SrB2PbS6 (R-3)

SrB2PbS6 was built from SrB2PbO6 (R-3; itself a constructed crystal) by replacing O by S.

Method
The geometry is from r2SCAN (VASP, 520 eV cutoff) under symmetry constraints. Single-point runs followed with the hybrid HSE06 (VASP). Values from PBEsol (VASP) follow a separate relaxation.

Computing times, on virtual CPUs of a shared Intel Xeon server
Method | k-points | One run
r2SCAN (VASP) | 6×6×6 | not given
r2SCAN (GPAW) | 6×6×6 | 16 min on 8 CPUs
PBEsol (VASP) | 6×6×6 | not given
LAK (VASP) | 6×6×6 | not given
CAM-B3LYP (VASP) | 3×3×3 | not given
HSE06 (VASP) | 3×3×3 | not given
One run is the wall time to compute the 10-atom cell from scratch, at fixed geometry with those k-points, plus any analysis of its bands, orbitals and charges, which differs between methods.

Spin-orbit coupling is left out of the properties listed below, though the crystal holds Pb. The formation energy's elemental references include the S8 molecule.

Structure
{"space_group": "R-3 (No. 148, hexagonal axes)", "abc_angstrom": [6.232, 6.232, 21.357], "angles": [90, 90, 120], "sites": [["B", "6c", 0, 0, 0.2373], ["S", "18f", 0.0046, 0.2915, 0.241], ["Sr", "3a", 0, 0, 0], ["Pb", "3b", 0, 0, 0.5]]}

Sr has 6 S at 2.99 Å; B has 3 S at 1.80 Å; Pb has 6 S at 2.72 Å.

Stability
At 0 K, the machine-learned potential MACE-MPA-0 finds it unstable, with imaginary vibration at the zone centre (down to 30i cm⁻¹).

Properties
Band gap (eV): r2SCAN gives 0.66, HSE06 gives 1.11, PBEsol gives 0.48
Formation energy (eV/atom): r2SCAN gives −0.748, PBEsol gives −0.606
Volume per atom (Å³): r2SCAN gives 23.95, PBEsol gives 23.46
Harmonic-mean electron mass (m_e): PBEsol gives 0.457

In r2SCAN the gap is nearly direct; the valence edge is mainly S p; the conduction edge is mainly S p and Pb s. CAM-B3LYP typically makes a semiconductor's gap 2.5 eV too wide. The hybrid CAM-B3LYP in the program VASP disagrees on the band gap, giving 3.55 eV. Local-orbital BLYP in the program SIESTA disagrees on the volume per atom, giving 27.17 Å³.